Relaxed structures from a DFT study of these cases:
- (diethylamino)trimethylsilane adsorbed on bare TiN(100)
- the reaction SiMe3(NEt2) → C7H18NSi* + H* (by C-H scission, with the H going to the surface's N; SiMe3(NEt2) = (diethylamino)trimethylsilane) on bare TiN(100)
- the reaction SiMe3(NEt2) → SiMe3* + NEt2* (SiMe3(NEt2) = (diethylamino)trimethylsilane) on bare TiN(100)
- the reaction SiMe3(NEt2) → C7H18NSi* + H* (by C-H scission, on the surface's metal atoms; SiMe3(NEt2) = (diethylamino)trimethylsilane) on bare TiN(100)

They can include metastable forms and reference structures, such as a clean host or a free molecule. Learned potentials proposed many of the starting structures, and made any amorphous part.

A slab (C7H19N53SiTi52), relaxed in r2SCAN+rVV10 with the first 52 atoms held:
132
Lattice="10.77 0 0 0 10.77 0 0 0 27.5" pbc="T T F"
N 0 0 6
Ti 2.071 0.414 6
N 4.142 0.828 6
Ti 6.214 1.243 6
N 8.285 1.657 6
Ti 10.356 2.071 6
N 1.657 2.485 6
Ti 3.728 2.9 6
N 5.799 3.314 6
Ti 7.87 3.728 6
N 9.942 4.142 6
Ti 1.243 4.557 6
N 3.314 4.971 6
Ti 5.385 5.385 6
N 7.456 5.799 6
Ti 9.527 6.214 6
N 0.828 6.628 6
Ti 2.9 7.042 6
N 4.971 7.456 6
Ti 7.042 7.87 6
N 9.113 8.285 6
Ti 0.414 8.699 6
N 2.485 9.113 6
Ti 4.557 9.527 6
N 6.628 9.942 6
Ti 8.699 10.356 6
Ti 0 0 8.112
N 2.071 0.414 8.112
Ti 4.142 0.828 8.112
N 6.214 1.243 8.112
Ti 8.285 1.657 8.112
N 10.356 2.071 8.112
Ti 1.657 2.485 8.112
N 3.728 2.9 8.112
Ti 5.799 3.314 8.112
N 7.87 3.728 8.112
Ti 9.942 4.142 8.112
N 1.243 4.557 8.112
Ti 3.314 4.971 8.112
N 5.385 5.385 8.112
Ti 7.456 5.799 8.112
N 9.527 6.214 8.112
Ti 0.828 6.628 8.112
N 2.9 7.042 8.112
Ti 4.971 7.456 8.112
N 7.042 7.87 8.112
Ti 9.113 8.285 8.112
N 0.414 8.699 8.112
Ti 2.485 9.113 8.112
N 4.557 9.527 8.112
Ti 6.628 9.942 8.112
N 8.699 10.356 8.112
Ti 2.056 0.408 10.233
N 4.142 0.828 10.238
Ti 6.234 1.237 10.238
N 8.287 1.653 10.231
Ti 10.343 2.046 10.233
N 1.653 2.483 10.235
Ti 3.729 2.902 10.211
N 5.798 3.315 10.231
Ti 7.869 3.722 10.225
N 9.942 4.146 10.228
Ti 1.247 4.559 10.214
N 3.315 4.972 10.232
Ti 5.386 5.391 10.216
N 7.456 5.802 10.232
Ti 9.52 6.247 10.204
N 0.826 6.63 10.231
Ti 2.893 7.041 10.218
N 4.977 7.459 10.236
Ti 7.077 7.889 10.24
Ti 0.374 8.698 10.247
N 2.482 9.111 10.24
Ti 4.573 9.529 10.234
Ti 8.702 10.347 10.248
N 10.765 10.763 10.247
N 9.111 8.291 10.29
N 6.634 9.944 10.251
Ti 4.121 0.84 12.231
Ti 1.659 2.505 12.225
Ti 5.769 3.321 12.219
Ti 9.962 4.159 12.207
Ti 3.315 4.972 12.227
Ti 7.439 5.76 12.238
Ti 0.858 6.619 12.231
Ti 4.959 7.437 12.223
Ti 2.516 9.103 12.23
Ti 0.096 0.005 12.262
Ti 8.264 1.771 12.254
N 9.543 6.17 12.296
Ti 6.537 9.928 12.262
N 2.076 0.418 12.402
N 6.198 1.251 12.381
N 10.367 2.08 12.365
N 3.723 2.905 12.384
N 7.863 3.74 12.366
N 1.25 4.554 12.38
N 5.376 5.384 12.389
N 2.904 7.038 12.389
N 7.037 7.872 12.354
N 0.418 8.696 12.371
N 4.555 9.524 12.405
Ti 9.122 8.129 12.518
N 8.689 10.393 12.694
H 0.441 7.559 14.448
Si 8.671 10.745 14.417
H 8.175 5.751 14.456
H 7.5 2.339 14.553
H 7.119 7.18 14.567
N 9.139 7.63 14.572
H 0.266 0.592 14.785
H 9.26 2.466 14.793
H 6.794 9.083 14.781
C 8.393 1.814 14.903
H 10.458 6.005 14.853
H 0.103 9.597 14.95
C 8.047 6.759 14.953
C 10.408 7.099 15.047
C 10.391 10.549 15.15
C 7.178 9.982 15.268
H 6.373 10.72 15.334
H 8.228 1.683 15.98
H 10.345 10.687 16.234
H 7.44 9.681 16.286
C 7.817 6.435 16.433
H 6.833 5.971 16.543
C 0.037 7.341 16.512
H 1.104 7.133 16.632
H 8.552 5.737 16.829
H 10.632 8.379 16.794
H 7.838 7.343 17.04
H 10.267 6.71 17.212

A slab (C7H19N53SiTi52), relaxed in r2SCAN+rVV10 with the first 52 atoms held:
132
Lattice="10.77 0 0 0 10.77 0 0 0 27.5" pbc="T T F"
N 0 0 6
Ti 2.071 0.414 6
N 4.142 0.828 6
Ti 6.214 1.243 6
N 8.285 1.657 6
Ti 10.356 2.071 6
N 1.657 2.485 6
Ti 3.728 2.9 6
N 5.799 3.314 6
Ti 7.87 3.728 6
N 9.942 4.142 6
Ti 1.243 4.557 6
N 3.314 4.971 6
Ti 5.385 5.385 6
N 7.456 5.799 6
Ti 9.527 6.214 6
N 0.828 6.628 6
Ti 2.9 7.042 6
N 4.971 7.456 6
Ti 7.042 7.87 6
N 9.113 8.285 6
Ti 0.414 8.699 6
N 2.485 9.113 6
Ti 4.557 9.527 6
N 6.628 9.942 6
Ti 8.699 10.356 6
Ti 0 0 8.112
N 2.071 0.414 8.112
Ti 4.142 0.828 8.112
N 6.214 1.243 8.112
Ti 8.285 1.657 8.112
N 10.356 2.071 8.112
Ti 1.657 2.485 8.112
N 3.728 2.9 8.112
Ti 5.799 3.314 8.112
N 7.87 3.728 8.112
Ti 9.942 4.142 8.112
N 1.243 4.557 8.112
Ti 3.314 4.971 8.112
N 5.385 5.385 8.112
Ti 7.456 5.799 8.112
N 9.527 6.214 8.112
Ti 0.828 6.628 8.112
N 2.9 7.042 8.112
Ti 4.971 7.456 8.112
N 7.042 7.87 8.112
Ti 9.113 8.285 8.112
N 0.414 8.699 8.112
Ti 2.485 9.113 8.112
N 4.557 9.527 8.112
Ti 6.628 9.942 8.112
N 8.699 10.356 8.112
N 10.768 0.003 10.245
Ti 2.068 0.413 10.231
N 4.142 0.83 10.24
Ti 6.215 1.251 10.228
N 8.285 1.664 10.244
Ti 10.35 2.105 10.23
N 1.653 2.488 10.244
Ti 3.72 2.9 10.225
N 5.806 3.318 10.246
Ti 7.897 3.763 10.231
Ti 1.204 4.558 10.232
N 3.312 4.97 10.239
Ti 5.419 5.389 10.222
N 7.46 5.8 10.239
Ti 9.514 6.181 10.248
N 0.822 6.623 10.238
Ti 2.896 7.039 10.228
N 4.974 7.455 10.242
Ti 7.056 7.844 10.228
Ti 0.413 8.681 10.232
N 2.486 9.111 10.239
Ti 4.561 9.529 10.229
N 6.632 9.938 10.242
Ti 8.701 10.353 10.232
N 9.939 4.143 10.26
N 9.116 8.276 10.252
Ti 4.144 0.831 12.238
Ti 8.285 1.657 12.236
Ti 1.657 2.488 12.247
Ti 5.793 3.313 12.238
Ti 3.324 4.97 12.219
Ti 4.974 7.457 12.237
Ti 2.489 9.114 12.236
Ti 6.63 9.947 12.234
Ti 0 10.761 12.233
N 10.361 2.058 12.348
N 7.858 3.718 12.338
N 5.366 5.381 12.345
Ti 0.84 6.626 12.262
Ti 9.111 8.286 12.255
N 2.072 0.415 12.391
N 6.214 1.246 12.39
N 3.73 2.902 12.381
N 1.247 4.556 12.366
Ti 7.434 5.803 12.442
N 9.53 6.212 12.38
N 2.911 7.042 12.363
N 7.038 7.885 12.358
N 0.418 8.706 12.375
N 4.559 9.529 12.39
N 8.701 10.357 12.393
Ti 9.948 4.146 12.559
H 7.282 5.827 14.193
H 0.837 7.062 14.347
C 9.759 3.938 14.698
H 9.486 2.879 14.84
H 2.331 3.729 14.771
H 2.139 5.948 14.843
H 8.846 4.519 14.891
H 2.907 8.24 14.988
H 8.923 7.008 15.117
C 1.429 6.685 15.224
H 10.052 8.39 15.159
H 1.608 2.356 15.603
C 1.832 3.425 15.696
C 2.2 7.891 15.748
C 9.46 7.7 15.772
Si 0.217 4.336 16.014
H 1.539 8.721 16.004
N 0.563 6.05 16.172
H 8.721 8.298 16.31
H 2.551 3.536 16.512
H 2.77 7.618 16.638
C 10.341 6.942 16.771
H 9.7 6.34 17.418
H 0.074 7.662 17.429
H 10.343 2.67 17.711
C 10.371 3.763 17.693
H 9.358 4.108 17.906
H 0.255 4.095 18.503

A slab (C7H19N53SiTi52), relaxed in r2SCAN+rVV10 with the first 52 atoms held:
132
Lattice="10.77 0 0 0 10.77 0 0 0 27.5" pbc="T T F"
N 0 0 6
Ti 2.071 0.414 6
N 4.142 0.828 6
Ti 6.214 1.243 6
N 8.285 1.657 6
Ti 10.356 2.071 6
N 1.657 2.485 6
Ti 3.728 2.9 6
N 5.799 3.314 6
Ti 7.87 3.728 6
N 9.942 4.142 6
Ti 1.243 4.557 6
N 3.314 4.971 6
Ti 5.385 5.385 6
N 7.456 5.799 6
Ti 9.527 6.214 6
N 0.828 6.628 6
Ti 2.9 7.042 6
N 4.971 7.456 6
Ti 7.042 7.87 6
N 9.113 8.285 6
Ti 0.414 8.699 6
N 2.485 9.113 6
Ti 4.557 9.527 6
N 6.628 9.942 6
Ti 8.699 10.356 6
Ti 0 0 8.112
N 2.071 0.414 8.112
Ti 4.142 0.828 8.112
N 6.214 1.243 8.112
Ti 8.285 1.657 8.112
N 10.356 2.071 8.112
Ti 1.657 2.485 8.112
N 3.728 2.9 8.112
Ti 5.799 3.314 8.112
N 7.87 3.728 8.112
Ti 9.942 4.142 8.112
N 1.243 4.557 8.112
Ti 3.314 4.971 8.112
N 5.385 5.385 8.112
Ti 7.456 5.799 8.112
N 9.527 6.214 8.112
Ti 0.828 6.628 8.112
N 2.9 7.042 8.112
Ti 4.971 7.456 8.112
N 7.042 7.87 8.112
Ti 9.113 8.285 8.112
N 0.414 8.699 8.112
Ti 2.485 9.113 8.112
N 4.557 9.527 8.112
Ti 6.628 9.942 8.112
N 8.699 10.356 8.112
Ti 2.076 0.412 10.228
N 4.146 0.827 10.241
Ti 6.215 1.248 10.235
N 8.284 1.656 10.239
Ti 10.353 2.067 10.226
N 1.657 2.485 10.239
Ti 3.736 2.903 10.234
N 5.801 3.317 10.242
Ti 7.86 3.762 10.232
N 9.936 4.15 10.249
Ti 1.234 4.557 10.221
N 3.318 4.973 10.24
Ti 5.414 5.39 10.237
Ti 9.499 6.243 10.233
N 0.823 6.625 10.239
Ti 2.9 7.044 10.232
Ti 7.077 7.856 10.246
Ti 0.381 8.688 10.222
N 2.484 9.111 10.242
Ti 4.573 9.524 10.233
N 6.631 9.937 10.241
Ti 8.698 10.313 10.222
N -0.001 10.768 10.236
N 7.456 5.801 10.253
N 4.981 7.457 10.25
N 9.113 8.282 10.268
Ti 0 0.004 12.227
Ti 4.144 0.825 12.237
Ti 8.288 1.669 12.218
Ti 1.655 2.485 12.234
Ti 9.947 4.131 12.24
Ti 3.304 4.972 12.229
Ti 0.826 6.629 12.232
Ti 4.956 7.452 12.246
Ti 2.499 9.115 12.232
Ti 5.796 3.309 12.27
N 7.884 3.711 12.347
N 5.357 5.385 12.333
N 0.424 8.702 12.325
Ti 6.633 9.942 12.256
N 8.703 10.371 12.331
N 2.071 0.412 12.389
N 6.218 1.243 12.377
N 10.356 2.071 12.393
N 3.719 2.898 12.38
N 1.24 4.555 12.387
Ti 7.465 5.8 12.418
N 9.537 6.213 12.374
N 2.897 7.044 12.395
N 7.045 7.872 12.37
N 4.556 9.527 12.393
Ti 9.123 8.311 12.638
H 5.096 3.446 14.489
H 6.56 9.089 14.52
H 7.453 10.656 14.546
H 0.127 7.095 14.564
N 9.286 8.439 14.588
H 1.098 9.442 14.734
H 6.708 2.749 14.827
Si 6.85 5.296 14.962
H 4.634 6.509 14.989
C 6.022 3.566 15.076
C 7.192 9.76 15.116
C 10.463 7.863 15.223
C 0.777 8.869 15.608
C 8.432 9.033 15.607
C 5.493 6.435 15.671
H 5.86 7.447 15.852
H 8.991 4.513 16.026
H 1.648 8.356 16.025
H 6.588 10.087 15.964
H 5.696 3.387 16.107
H 10.164 7.309 16.125
H 9.012 9.744 16.216
C 8.155 5.146 16.336
H 8.111 8.244 16.306
H 0.418 9.576 16.357
H 5.105 6.053 16.623
H 8.569 6.116 16.611
H 7.719 4.704 17.238

A slab (C7H19N53SiTi52), relaxed in r2SCAN+rVV10 with the first 52 atoms held:
132
Lattice="10.77 0 0 0 10.77 0 0 0 27.5" pbc="T T F"
N 0 0 6
Ti 2.071 0.414 6
N 4.142 0.828 6
Ti 6.213 1.243 6
N 8.285 1.657 6
Ti 10.356 2.071 6
N 1.657 2.485 6
Ti 3.728 2.9 6
N 5.799 3.314 6
Ti 7.87 3.728 6
N 9.941 4.142 6
Ti 1.243 4.557 6
N 3.314 4.971 6
Ti 5.385 5.385 6
N 7.456 5.799 6
Ti 9.527 6.213 6
N 0.828 6.628 6
Ti 2.9 7.042 6
N 4.971 7.456 6
Ti 7.042 7.87 6
N 9.113 8.285 6
Ti 0.414 8.699 6
N 2.485 9.113 6
Ti 4.557 9.527 6
N 6.628 9.941 6
Ti 8.699 10.356 6
Ti 0 0 8.112
N 2.071 0.414 8.112
Ti 4.142 0.828 8.112
N 6.213 1.243 8.112
Ti 8.285 1.657 8.112
N 10.356 2.071 8.112
Ti 1.657 2.485 8.112
N 3.728 2.9 8.112
Ti 5.799 3.314 8.112
N 7.87 3.728 8.112
Ti 9.941 4.142 8.112
N 1.243 4.557 8.112
Ti 3.314 4.971 8.112
N 5.385 5.385 8.112
Ti 7.456 5.799 8.112
N 9.527 6.213 8.112
Ti 0.828 6.628 8.112
N 2.9 7.042 8.112
Ti 4.971 7.456 8.112
N 7.042 7.87 8.112
Ti 9.113 8.285 8.112
N 0.414 8.699 8.112
Ti 2.485 9.113 8.112
N 4.557 9.527 8.112
Ti 6.628 9.941 8.112
N 8.699 10.356 8.112
Ti 2.068 0.412 10.23
N 4.143 0.828 10.242
Ti 6.216 1.237 10.23
N 8.286 1.655 10.238
Ti 10.357 2.064 10.227
N 1.657 2.484 10.241
Ti 3.728 2.9 10.227
N 5.799 3.313 10.242
Ti 7.869 3.731 10.226
N 9.94 4.143 10.24
Ti 1.242 4.557 10.228
N 3.313 4.971 10.241
Ti 5.385 5.388 10.226
N 7.455 5.801 10.236
Ti 9.524 6.224 10.23
N 0.828 6.629 10.237
Ti 2.896 7.042 10.226
N 4.972 7.458 10.242
Ti 7.05 7.877 10.241
Ti 0.402 8.7 10.238
N 2.484 9.113 10.242
Ti 4.564 9.529 10.23
N 6.629 9.941 10.237
Ti 8.699 10.343 10.243
N 10.769 10.768 10.24
N 9.112 8.284 10.252
Ti 10.767 0.004 12.247
Ti 4.141 0.829 12.237
Ti 8.284 1.667 12.226
Ti 1.657 2.486 12.237
Ti 5.798 3.314 12.236
Ti 9.943 4.139 12.229
Ti 3.314 4.97 12.237
Ti 7.451 5.794 12.235
Ti 0.832 6.625 12.234
Ti 4.966 7.454 12.234
Ti 2.493 9.116 12.233
Ti 9.11 8.272 12.296
Ti 6.628 9.949 12.252
N 2.074 0.416 12.395
N 6.213 1.249 12.392
N 10.354 2.074 12.393
N 3.727 2.9 12.393
N 7.871 3.728 12.396
N 1.242 4.556 12.398
N 5.382 5.384 12.396
N 9.531 6.205 12.362
N 2.899 7.043 12.397
N 7.037 7.863 12.383
N 0.419 8.701 12.376
N 4.553 9.528 12.395
N 8.699 10.36 12.382
H 8.306 6.039 14.531
H 6.741 9.19 14.503
H 0.43 7.832 14.577
H 7.161 0.142 14.721
H 0.159 10.036 14.658
H 9.878 0.686 14.854
H 10.538 6.246 14.947
H 7.184 7.231 15.186
N 9.189 7.818 15.156
C 7.132 9.934 15.21
C 8.166 6.776 15.339
C 10.564 7.289 15.285
C 10.241 10.548 15.343
Si 8.827 9.412 15.832
H 6.405 10 16.023
H 0.062 0.089 16.208
H 1.429 6.866 16.611
H 7.333 5.312 16.669
C 8.178 6.005 16.655
C 0.458 7.366 16.658
H 9.087 5.412 16.763
H 0.642 8.402 16.95
H 10.637 6.893 17.441
H 8.094 6.664 17.52
C 8.679 9.462 17.706
H 8.497 10.499 18.005
H 7.828 8.876 18.061
H 9.571 9.119 18.23
